Relaxed structures: amorphous SiO2/HfO2 with an oxide layer of 50% Al and 50% Te

Each slab has the added oxide between SiO2 below and HfO2 above. Learned potentials melted, quenched and relaxed it. DFT then relaxed only its middle, for up to 12 steps.

A slab (Al4Hf24O110Si24Te4), relaxed in r2SCAN:
166
Lattice="10.5 0 0 0 10.5 0 0 0 29" pbc="T T F"
O 0.84 8.941 5.031
O 9.098 7.178 5.274
O 3.725 9.862 5.294
O 5.346 7.885 5.35
O 8.989 4.465 5.536
O 6.382 10.398 5.485
O 1.665 0.791 5.598
O 8.192 1.866 5.691
O 4.191 5.452 5.726
Si 2.143 9.735 5.735
O 2.261 3.598 5.762
O 6.791 5.821 5.751
Si 9.937 8.491 5.81
Si 5.168 9.394 5.918
O 8.937 9.77 5.9
Si 8.383 5.905 6.02
Si 5.375 6.476 6.149
Si 7.77 0.373 6.199
Si 1.586 2.216 6.36
Si 9.028 3.075 6.388
O 0.037 2.566 6.566
Si 2.922 4.879 6.554
O 1.899 6.135 6.793
O 2.336 8.826 7.096
O 10.449 7.977 7.265
O 5.347 9.317 7.546
O 8.534 5.994 7.645
Si 1.474 7.513 7.573
O 2.355 1.893 7.747
O 5.153 6.781 7.746
O 7.542 0.557 7.794
O 8.458 3.424 7.885
O 3.437 4.273 7.985
Si 5.214 8.133 8.661
Si 2.932 2.97 8.8
Si 8.52 4.809 8.756
O 1.852 7.212 9.123
Si 7.346 10.107 9.136
O 6.802 8.531 9.199
O 7.118 4.994 9.595
O 1.652 3.496 9.69
O 9.829 4.735 9.657
O 4.101 8.37 9.736
O 3.919 2.314 9.885
O 8.796 10.373 9.923
O 6.258 0.366 10.065
Si 2.587 8.119 10.29
Si 0.288 3.717 10.483
O 1.619 9.394 10.48
O 10.059 2.267 10.751
Si 9.232 0.913 11.121
Si 6.569 4.787 11.093
O 5.219 3.946 11.316
Si 4.304 2.592 11.444
Si 6.463 0.557 11.647
O 10.475 7.34 11.742
Al 0.478 9.046 11.73
O 7.866 4.027 11.76
O 2.866 7.503 11.75
O 7.862 1.373 11.88
O 0.5 4.545 11.874
O 6.368 6.164 11.936
O 5.211 1.426 12.097
O 10.056 0.001 12.185
O 3.023 2.583 12.455
O 6.585 9.678 12.478
Si 0.302 6.016 12.614
Al 2.323 7.759 13.381
O 1.209 9.121 13.367
Te 8.57 4.02 13.494
O 9.396 5.701 13.457
Si 6.332 6.284 13.549
O 1.468 6.272 13.691
Si 6.996 9.248 13.993
Si 3.199 2.258 14.085
O 4.799 6.164 14.082
O 7.023 7.626 14.051
O 7.08 4.962 14.218
O 4.647 2.873 14.391
O 8.454 9.776 14.405
O 3.146 0.654 14.54
Hf 10.36 10.042 14.595
O 2.005 2.952 14.927
O 3.251 8.132 14.86
O 5.872 9.812 14.985
O 7.352 2.756 15.64
Te 3.861 6.437 15.711
Al 5.537 2.872 15.847
O 0.224 8.584 15.849
Hf 4.164 10.051 15.829
O 0.108 0.978 15.949
O 9.977 3.748 15.859
Al 0.843 2.58 16.13
O 5.187 4.5 16.525
O 4.901 1.36 16.63
O 4.957 7.658 16.596
Te 8.364 3.801 16.852
Te 10.365 8.118 17.654
O 1.239 2.381 17.888
O 1.42 6.967 17.923
O 3.769 9.797 17.899
O 8.96 2.428 17.972
O 8.997 9.839 18.004
O 0.986 9.642 18.202
O 6.478 2.834 18.261
Hf 10.242 0.87 18.422
O 6.512 6.34 18.365
Hf 5.266 4.606 18.52
O 6.22 9.774 18.466
Hf 5.049 1.074 18.67
O 3.888 6.034 18.706
Hf 5.127 7.993 18.659
O 3.95 3.099 18.875
O 8.774 4.546 19.56
Hf 2.22 2.684 19.706
Hf 2.195 6.459 19.74
Hf 2.386 9.709 19.747
Hf 7.801 9.67 19.745
Hf 7.782 2.761 19.846
O 8.845 7.926 19.779
O 3.497 0.912 19.938
Hf 7.795 6.252 19.897
O 8.881 0.982 19.972
O 3.604 8.133 19.96
O 0.993 0.994 20.143
O 1.499 4.547 20.158
O 6.333 1.142 20.27
O 6.308 4.499 20.318
O 6.351 8.01 20.315
O 1.109 8.08 20.339
O 2.27 2.779 21.927
O 7.518 2.791 21.919
O 2.272 6.285 21.926
O 7.522 6.277 21.919
O 2.268 9.782 21.927
O 7.516 9.778 21.918
O 4.992 2.784 22.114
O 10.244 2.784 22.113
O 4.995 6.282 22.111
O 10.247 6.285 22.118
O 4.991 9.784 22.114
O 10.242 9.784 22.113
Hf 0.861 1.033 22.409
Hf 6.108 1.034 22.402
Hf 0.864 4.533 22.409
Hf 6.115 4.533 22.404
Hf 0.863 8.034 22.411
Hf 6.11 8.033 22.401
Hf 3.53 2.781 23.509
Hf 8.777 2.783 23.503
Hf 3.532 6.281 23.507
Hf 8.776 6.281 23.505
Hf 3.526 9.781 23.51
Hf 8.775 9.781 23.502
O 2.235 1.032 23.881
O 4.678 1.033 23.934
O 7.485 1.034 23.867
O 9.925 1.033 23.931
O 2.24 4.535 23.879
O 4.682 4.532 23.932
O 7.488 4.535 23.88
O 9.929 4.531 23.933
O 2.238 8.034 23.883
O 4.68 8.031 23.93
O 7.486 8.03 23.871
O 9.927 8.034 23.934

A slab (Al4Hf24O110Si24Te4), relaxed in r2SCAN:
166
Lattice="10.5 0 0 0 10.5 0 0 0 29" pbc="T T F"
O 9.739 0.756 5.046
O 1.187 9.284 5.176
O 9.006 8.667 5.374
O 8.738 3.546 5.473
O 8.251 6.157 5.457
Si 10.173 9.781 5.632
O 2.245 6.961 5.833
O 3.973 8.956 5.775
O 6.047 0.08 5.891
Si 9.345 2.083 5.957
O 5.645 2.652 5.982
O 3.972 4.904 5.982
O 6.487 8.022 6.044
Si 2.411 8.58 6.047
Si 8.047 7.609 6.171
Si 8.325 4.835 6.394
O 3.032 2.526 6.5
Si 5.438 9.182 6.45
O 0.265 2.458 6.623
Si 4.377 3.445 6.614
Si 6.451 1.424 6.694
O 8.058 1.578 6.817
Si 2.793 5.747 6.761
O 1.712 4.614 7.233
O 6.914 4.845 7.241
Si 1.647 2.975 7.255
O 10.213 9.863 7.253
O 9.506 5.06 7.507
O 2.159 9.079 7.583
O 8.411 7.379 7.78
O 3.34 6.514 8.073
O 5.422 9.258 8.093
O 5.941 1.275 8.227
O 4.755 3.789 8.174
O 0.404 7.352 8.176
Si 0.667 8.96 8.197
Si 9.608 6.411 8.405
Si 6.05 4.673 8.622
O 1.731 2.239 8.684
Si 5.85 10.446 9.032
O 5.469 5.98 9.382
Si 3.995 6.66 9.618
O 0.404 9.371 9.73
O 7.299 10.137 9.66
O 6.905 3.832 9.759
O 9.413 5.913 9.91
O 4.711 0.162 10.125
Si 1.158 2.291 10.189
O 10.352 1.328 10.359
O 0.64 3.803 10.358
O 4.388 8.076 10.406
O 2.953 5.987 10.684
Si 10.367 10.31 10.93
Si 10.078 4.864 10.963
Si 7.449 0.01 11.225
Si 7.362 3.308 11.231
Si 4.697 9.463 11.213
O 2.25 1.751 11.284
O 7.425 1.649 11.378
O 8.841 3.972 11.566
O 8.928 9.966 11.604
O 0.503 5.8 11.886
O 6.203 9.666 11.929
Si 2.121 6.053 12.114
O 0.933 10.187 12.127
O 3.548 9.943 12.203
Si 2.327 0.515 12.375
O 6.355 3.756 12.434
O 2.184 7.611 12.669
O 2.643 5.073 13.248
O 2.395 0.865 13.905
Te 6.293 2.692 14.135
Te 9.909 2.674 14.254
Te 1.3 8.247 14.267
O 0.093 4.367 14.443
O 8.157 3.188 14.773
Al 1.828 4.926 14.823
O 1.063 6.613 15.04
O 4.574 1.886 15.068
O 5.708 4.138 15.149
O 2.844 8.912 15.119
Al 3.522 0.35 15.198
O 2.262 3.226 15.37
O 7.048 8.141 15.636
Te 5.064 8.057 15.657
O 5.049 9.936 15.66
O 10.352 1.981 15.926
O 2.989 5.361 16.238
Hf 4.1 3.466 16.339
O 2.565 0.802 16.618
Al 1.481 2.262 16.637
O 9.218 9.64 16.612
Si 8.032 8.589 16.835
O 4.79 7.618 17.445
O 4.914 2.135 17.825
O 8.416 7.275 17.751
O 2.633 3.225 17.88
O 7.184 9.357 18.028
O 7.807 1.484 18.135
O 0.465 4.266 18.09
Hf 2.365 5.378 18.146
O 0.754 6.697 18.127
O 0.738 1.525 18.164
O 4.58 4.75 18.204
Hf 9.559 0.346 18.316
O 7.662 4.626 18.366
O 0.809 9.513 18.402
O 4.266 9.964 18.408
Hf 6.011 0.55 18.529
Hf 2.416 0.241 18.595
Hf 9.514 5.643 18.562
Al 6.101 5.363 18.859
O 2.839 6.988 19.434
Hf 4.428 8.271 19.543
Hf 4.229 3.064 19.61
O 6.125 6.954 19.599
Hf 7.812 2.923 19.704
Hf 0.817 2.965 19.681
Hf 0.972 7.997 19.673
Hf 7.798 8.209 19.728
O 9.559 1.853 19.886
O 2.633 1.704 19.957
O 9.546 7.037 20.033
O 9.245 9.674 19.962
O 6.026 1.783 20.06
O 2.491 4.35 20.119
O 6 4.254 20.222
O 9.534 4.332 20.174
O 2.583 9.367 20.186
O 6.094 9.527 20.179
O 0.769 3.131 21.806
O 4.294 3.131 21.808
O 7.782 3.129 21.811
O 0.784 8.381 21.804
O 4.304 8.383 21.801
O 7.794 8.38 21.806
O 0.785 0.409 21.997
O 4.29 0.41 21.995
O 7.788 0.41 22.004
O 0.786 5.657 22.004
O 4.292 5.658 22.005
O 7.788 5.66 22.01
Hf 6.04 4.545 22.297
Hf 9.534 4.544 22.294
Hf 2.537 4.551 22.288
Hf 2.538 9.8 22.281
Hf 6.04 9.796 22.285
Hf 9.536 9.795 22.287
Hf 0.781 1.882 23.389
Hf 4.286 1.881 23.39
Hf 7.784 1.882 23.396
Hf 0.79 7.134 23.39
Hf 4.295 7.136 23.389
Hf 7.792 7.136 23.396
O 2.535 0.741 23.807
O 6.031 0.736 23.812
O 9.537 0.736 23.814
O 2.529 3.181 23.756
O 6.034 3.179 23.774
O 9.527 3.179 23.772
O 2.541 5.994 23.813
O 6.039 5.99 23.821
O 9.543 5.989 23.818
O 2.545 8.434 23.753
O 6.045 8.432 23.764
O 9.541 8.431 23.767

A slab (Al4Hf24O110Si24Te4), relaxed in r2SCAN:
166
Lattice="10.5 0 0 0 10.5 0 0 0 29" pbc="T T F"
O 0.157 7.94 5.229
O 8.508 2.124 5.261
O 2.84 7.321 5.311
O 8 7.351 5.272
O 0.565 1.267 5.416
O 2.162 9.77 5.425
O 5.884 2.443 5.501
O 5.411 6.386 5.476
O 3.276 1.653 5.632
O 7.429 4.682 5.629
O 9.048 9.944 5.627
Si 1.643 8.293 5.808
Si 9.534 1 5.894
Si 7.337 3.072 5.935
Si 6.974 6.236 5.948
Si 9.2 8.319 5.878
Si 1.981 0.748 6.041
Si 3.934 6.487 6.171
O 3.195 5.057 6.396
Si 4.66 1.943 6.451
O 4.979 0.571 7.266
O 1.437 8.235 7.405
O 9.583 1.3 7.498
O 7.467 2.858 7.543
O 4.41 3.12 7.54
O 7.012 6.582 7.549
O 9.196 7.953 7.481
O 4.149 7.168 7.612
O 1.915 0.639 7.686
Si 3.121 4.091 7.684
O 1.792 3.168 7.816
O 7.395 0.229 8.113
Si 8.22 1.629 8.301
Si 5.835 0.018 8.519
Si 8.152 7.243 8.509
Si 1.863 1.843 8.778
O 5.396 9.012 8.819
O 3.087 5.006 9.025
Si 1.514 8.242 8.996
Si 4.44 7.756 9.055
O 8.915 6.137 9.431
O 3.015 8.347 9.555
O 0.561 1.816 9.747
O 0.833 6.914 9.664
O 7.572 8.187 9.67
O 0.712 9.459 9.727
O 3.148 1.878 9.796
O 8.238 1.995 9.847
O 5.845 0.805 9.957
O 4.905 6.524 10.027
Si 3.744 5.413 10.457
Si 10.033 6.542 10.516
Si 7.22 1.156 10.811
O 8.073 10.275 11.102
O 4.06 3.996 11.161
Si 7.907 8.698 11.161
Si 3.401 2.488 11.337
O 9.586 8.149 11.281
Si 0.433 9.34 11.316
Si 0.466 1.889 11.366
O 2.814 6.267 11.479
O 10.152 5.474 11.659
O 0.208 0.32 11.907
O 1.859 2.49 11.912
O 9.779 2.832 11.901
O 1.525 8.501 12.118
O 6.951 1.885 12.152
O 6.995 8.211 12.346
O 4.202 8.481 12.283
O 4.261 1.7 12.398
Si 2.881 7.601 12.408
Si 9.669 4.272 12.688
Al 5.602 8.815 13.244
Al 5.72 1.682 13.369
O 8.278 4.589 13.36
O 0.43 4.172 13.744
O 2.755 7.051 13.937
O 5.886 10.43 13.929
O 6.282 2.769 14.57
Te 8.656 0.682 14.841
Al 7.476 3.978 14.845
O 9.295 9.329 14.79
O 5.248 8.226 14.953
O 8.976 2.908 15.307
Te 0.3 3.485 15.495
Te 3.475 7.563 15.63
Te 0.656 9.308 15.561
Al 5.622 9.985 15.776
O 10.263 0.782 15.946
O 4.022 0.173 16.016
O 0.422 7.542 16.015
O 7.278 0.38 16.088
O 7.283 5.096 16.163
O 10.416 5.112 16.153
O 3.699 5.843 16.164
O 1.255 9.74 17.371
O 5.885 9.439 17.52
Hf 3.652 0.821 17.814
Hf 0.177 6.309 17.799
O 8.836 7.328 17.797
O 1.845 1.784 17.913
O 3.86 3.655 17.925
Hf 7.358 5.9 17.92
O 5.476 1.626 18.008
O 8.83 1.968 17.999
O 2.104 7.221 17.954
O 8.957 9.962 18.04
O 5.398 6.702 18.09
Hf 7.204 0.534 18.291
Hf 0.042 0.758 18.299
Hf 3.521 5.703 18.376
O 1.512 4.849 18.491
O 9.247 4.963 18.592
O 3.623 9.68 18.995
O 6.865 4.32 19.096
Hf 5.461 8.371 19.312
Hf 2.136 3.222 19.434
Hf 5.234 3.167 19.423
Hf 1.93 8.596 19.434
Hf 8.704 3.293 19.468
Hf 8.878 8.536 19.456
O 0.154 2.285 19.828
O 0.161 7.28 19.757
O 7.072 9.682 19.761
O 0.327 9.901 19.763
O 3.643 1.826 19.915
O 7.129 1.927 19.934
O 7.221 7.179 19.851
O 3.658 7.278 19.929
O 3.733 4.556 20.082
O 1.916 3.111 21.557
O 5.413 3.118 21.554
O 8.915 3.112 21.552
O 1.917 8.36 21.556
O 5.415 8.367 21.552
O 8.911 8.363 21.553
O 1.914 0.583 21.748
O 5.414 0.59 21.747
O 8.915 0.586 21.748
O 1.914 5.832 21.75
O 8.915 5.835 21.743
O 5.414 5.84 21.753
Hf 0.165 1.699 22.038
Hf 3.663 1.703 22.038
Hf 7.165 1.704 22.035
Hf 0.165 6.949 22.035
Hf 3.663 6.952 22.04
Hf 7.165 6.954 22.036
Hf 1.913 4.363 23.141
Hf 5.413 4.367 23.141
Hf 8.914 4.365 23.135
Hf 1.914 9.613 23.14
Hf 5.414 9.617 23.137
Hf 8.913 9.614 23.138
O 0.164 3.07 23.509
O 3.665 3.071 23.513
O 7.165 3.072 23.509
O 0.163 8.319 23.507
O 3.665 8.321 23.513
O 7.164 8.322 23.511
O 0.164 0.261 23.567
O 3.663 0.263 23.564
O 7.163 0.264 23.561
O 0.161 5.512 23.564
O 3.662 5.512 23.568
O 7.167 5.514 23.563

A slab (Al4Hf24O110Si24Te4), relaxed in r2SCAN:
166
Lattice="10.5 0 0 0 10.5 0 0 0 30" pbc="T T F"
O 2.934 7.616 5.447
O 2.021 5.082 5.6
O 2.283 10.496 5.815
O 10.009 3.853 5.965
O 4.697 5.555 6.005
Si 3.159 6.142 6.13
O 1.854 2.555 6.22
O 7.084 4.106 6.221
Si 2.674 8.983 6.329
Si 1.091 3.98 6.399
O 6.705 0.15 6.579
Si 2.622 1.268 6.798
O 4.266 1.364 6.786
Si 8.585 3.684 6.812
O 9.384 10.019 6.775
Si 6.032 5.204 6.895
O 4.204 9.258 6.906
O 6.965 6.523 7.148
Si 5.177 0.056 7.185
O 8.49 2.088 7.156
O 1.292 8.655 7.16
Si 8.154 0.487 7.306
O 9.471 7.399 7.378
Si 10.236 8.835 7.571
O 2.877 6.383 7.718
O 1.141 4.42 7.965
O 8.774 4.814 7.992
Si 8.352 6.4 8.011
O 2.164 1.002 8.358
O 5.543 4.683 8.368
O 5.476 10.496 8.748
Si 2.068 5.465 8.781
O 8.065 0.122 8.884
O 10.206 9.215 9.152
O 7.892 6.845 9.468
O 3.2 4.563 9.575
Si 4.778 4.909 9.73
Si 2.633 0.772 9.89
O 1.158 6.263 9.877
Si 9.058 10.02 10.016
O 4.028 1.587 10.142
Si 5.435 0.752 10.171
O 4.837 6.435 10.236
O 2.982 9.699 10.289
O 6.586 1.735 10.731
O 5.753 4.135 10.756
O 1.554 1.274 10.939
O 9.582 0.716 10.961
Si 8.086 7.368 10.972
O 8.267 8.974 10.953
O 5.348 10.122 11.33
Si 0.509 6.285 11.399
O 9.425 6.642 11.473
Si 3.926 9.424 11.593
Si 6.308 2.99 11.722
Si 5.171 6.697 11.802
O 6.766 7.022 11.854
Si 0.335 0.965 11.972
O 0.561 4.775 11.971
O 4.208 7.954 12.113
O 1.248 7.349 12.357
O 7.674 3.323 12.558
O 4.646 5.486 12.747
O 5.142 2.816 12.837
O 2.705 3.567 12.772
O 0.294 2.332 12.868
O 3.131 10.104 12.872
O 0.472 10.192 12.943
Si 1.116 3.747 13.088
Si 4.143 4.05 13.336
Hf 1.434 8.641 13.831
O 7.33 5.569 13.988
Te 8.211 3.96 14.301
Te 3.486 0.787 14.431
O 8.78 7.719 14.545
O 5.966 7.756 14.453
O 0.88 4.256 14.578
O 3.077 7.744 14.628
Si 7.344 7.043 14.755
O 4.14 4.018 14.916
O 4.923 10.241 14.918
Al 4.583 8.493 15.138
O 2.183 10.256 15.213
O 6.848 3.378 15.43
O 0.836 7.896 15.656
Al 5.279 3.9 16.207
O 1.378 2.249 16.336
O 9.833 5.402 16.408
O 7.42 6.759 16.375
Al 2.425 7.406 16.422
Hf 9.536 7.403 16.449
O 9.224 1.934 16.478
Te 0.283 0.744 16.623
Hf 0.973 4.247 16.631
O 2.419 5.66 16.826
O 4.037 8.289 16.806
O 9.27 9.36 17.04
O 5.201 5.412 17.104
O 4.868 2.555 17.241
Te 7.547 1.799 17.494
Al 6.219 6.789 17.707
O 7.705 3.481 18.235
O 3.114 0.369 18.31
O 1.955 7.707 18.286
O 6.908 8.394 18.356
O 0.358 0.816 18.483
O 2.418 3.657 18.466
O 10.427 4.019 18.478
Hf 3.671 5.391 18.601
O 9.537 7.119 18.61
Hf 3.64 9.037 18.745
O 8.084 0.731 18.942
Hf 3.79 2.152 18.87
Hf 8.651 9.203 18.92
O 4.697 7.135 18.961
Hf 8.741 5.123 19.106
O 6.999 6.107 19.133
O 4.785 4.073 19.603
O 5.203 9.657 19.822
O 10.478 9.1 20.049
Hf 1.034 3.809 20.132
Hf 0.989 7.339 20.102
O 2.369 5.566 20.255
Hf 6.193 7.768 20.31
Hf 0.645 0.52 20.462
O 2.168 2.033 20.456
O 4.698 1.705 20.614
O 10.255 5.529 20.603
O 2.743 8.627 20.553
O 7.658 9.332 20.748
O 10.093 2.155 20.819
O 7.882 4.576 20.837
Hf 5.936 4.066 21.316
Hf 5.981 0.293 21.416
O 5.075 6.056 21.489
O 6.907 2.271 21.72
O 7.493 7.165 21.838
O 1.932 0.035 22.071
O 5.46 8.726 22.072
O 9.943 0.01 22.194
O 1.568 3.891 22.196
O 1.786 7.15 22.21
Hf 3.144 1.899 22.333
O 9.829 7.369 22.448
Hf 8.749 1.756 22.485
O 4.192 3.717 22.485
Hf 3.086 5.511 22.51
Hf 8.783 5.578 22.45
Hf 3.375 8.935 22.519
O 9.438 3.674 22.689
O 4.371 0.359 22.757
O 7.442 0.172 22.853
Hf 8.445 8.878 22.855
O 6.873 5.091 23.23
Hf 6 6.955 23.309
O 4.005 7.102 23.571
Hf 0.751 0.108 23.783
Hf 0.575 3.723 23.89
Hf 0.689 7.261 23.909
O 1.963 1.94 23.995
O 2.044 8.986 24.149
O 9.959 1.758 24.177
O 1.955 5.366 24.218
O 9.979 5.549 24.23
O 7.276 8.082 24.261
O 10.017 9.019 24.334

A slab (Al4Hf24O110Si24Te4), relaxed in r2SCAN:
166
Lattice="10.5 0 0 0 10.5 0 0 0 30" pbc="T T F"
O 0.076 7.246 5.445
O 2.615 6.814 5.621
O 3.907 4.44 6.026
O 7.717 6.801 5.975
O 5.443 2.107 6.112
O 1.752 9.341 6.087
O 6.523 4.466 6.163
Si 1.427 7.761 6.197
O 3.986 0.092 6.271
O 5.176 6.732 6.264
Si 9.23 7.217 6.375
Si 3.738 6.014 6.454
O 6.92 10.473 6.457
Si 5.208 3.607 6.589
O 9.103 8.836 6.56
Si 6.545 5.991 6.731
Si 5.449 0.635 6.791
Si 2.524 10.424 7.019
O 1.488 1.186 7.245
Si 8.323 10.082 7.228
O 9.348 0.839 7.43
O 9.539 5.99 7.419
O 10.342 3.313 7.459
O 1.266 7.563 7.814
Si 0.108 1.765 7.939
O 3.376 6.123 8.039
O 5.057 3.62 8.205
Si 10.142 4.735 8.239
O 5.37 0.556 8.411
O 6.45 5.825 8.381
O 2.964 9.984 8.538
O 7.96 9.428 8.655
O 1.083 5.178 8.85
Si 2.001 6.512 8.81
Si 5.653 4.68 9.269
Si 4.172 0.146 9.416
O 0.178 1.457 9.543
O 9.237 4.551 9.542
O 6.856 3.672 9.778
Si 6.918 9.885 9.979
O 5.244 9.598 10.136
O 2.297 7.244 10.198
O 7.165 0.983 10.397
O 3.669 1.31 10.378
O 4.788 4.926 10.615
O 1.045 9.598 10.612
Si 0.405 0.584 10.924
Si 7.177 2.539 10.872
Si 9.416 4.335 11.123
O 7.376 8.911 11.195
Si 1.663 8.262 11.297
O 8.642 2.957 11.453
O 0.482 4.572 11.605
O 1.463 1.484 11.775
Si 3.045 1.663 11.848
O 9.653 0.338 11.863
O 6.012 2.867 11.99
Si 4.831 3.985 11.972
O 8.93 5.611 12.077
O 0.538 7.366 12.06
O 3.439 3.201 12.183
O 2.848 8.725 12.29
Si 0.025 5.89 12.521
Si 6.883 8.76 12.738
O 3.65 0.675 12.963
O 5.372 9.246 13.008
O 6.845 7.135 13.067
O 5.004 5.011 13.243
Si 3.824 9.58 13.278
Al 8.972 0.368 13.438
O 7.938 9.499 13.674
O 8.441 1.916 14.044
O 0.339 5.708 14.06
Te 6.407 5.782 14.263
O 3.386 9.281 14.784
O 10.138 0.432 14.957
Si 9.396 1.941 15.346
O 0.046 3.066 15.381
O 5.272 6.69 15.392
Te 0.521 9.075 15.642
Hf 0.475 4.92 15.885
O 0.699 7.127 16.366
Al 3.641 9.587 16.466
O 4.179 0.794 16.587
Te 3.896 2.621 16.623
O 9.393 8.916 16.589
O 8.531 1.992 16.691
O 5.718 3.077 16.655
O 9.384 5.236 17.032
O 1.736 9.861 16.981
O 2.003 4.525 17.052
O 5.419 9.09 17.16
O 3.285 7.923 17.272
Al 7.129 2.466 17.534
Te 4.956 7.176 17.559
Hf 9.657 7.201 17.671
O 3.495 2.806 18.487
O 6.756 1.179 18.702
O 8.069 6.504 18.836
O 7.465 3.559 18.865
O 3.687 5.768 18.924
O 0.243 3.373 19.023
O 0.365 5.956 19.025
O 3.712 0.094 19.119
Hf 2.063 4.453 19.059
O 10.494 8.518 19.058
Hf 5.75 10.002 19.072
Hf 1.813 9.835 19.235
O 0.089 0.432 19.266
Hf 9.111 4.565 19.299
O 5.164 8.018 19.529
O 7.565 9.127 19.474
Al 9.232 9.718 19.936
O 2.22 8.223 20.367
Hf 3.795 1.791 20.511
Hf 0.238 1.988 20.577
Hf 7.172 2.132 20.584
O 2.153 3 20.608
Hf 3.853 6.812 20.598
Hf 7.46 7.273 20.583
O 5.391 2.938 20.743
Hf 0.409 7.161 20.652
O 9.003 3.124 20.833
O 5.611 0.372 20.968
O 1.984 0.487 20.994
O 8.908 0.591 21.038
O 2.05 5.717 21.014
O 9.057 5.791 21.018
O 5.691 6.075 21.085
O 9.216 8.325 21.118
O 0.317 1.687 22.704
O 3.808 1.687 22.704
O 7.314 1.682 22.702
O 0.32 6.934 22.685
O 3.803 6.935 22.686
O 7.314 6.929 22.683
O 0.316 4.405 22.897
O 3.815 4.406 22.897
O 7.315 4.4 22.888
O 0.318 9.659 22.887
O 3.814 9.659 22.887
O 7.316 9.655 22.881
Hf 2.065 0.278 23.185
Hf 5.566 0.272 23.179
Hf 9.067 0.272 23.18
Hf 2.065 5.522 23.176
Hf 5.566 5.516 23.171
Hf 9.065 5.516 23.171
Hf 0.315 2.935 24.291
Hf 3.815 2.936 24.291
Hf 7.315 2.933 24.288
Hf 0.317 8.182 24.272
Hf 3.814 8.184 24.273
Hf 7.316 8.181 24.267
O 5.564 6.888 24.637
O 9.067 6.885 24.639
O 2.064 1.64 24.667
O 5.566 1.637 24.657
O 9.065 1.635 24.66
O 2.065 4.084 24.71
O 5.569 4.082 24.71
O 9.062 4.08 24.709
O 2.064 6.89 24.65
O 2.066 9.332 24.704
O 5.567 9.328 24.699
O 9.064 9.325 24.697
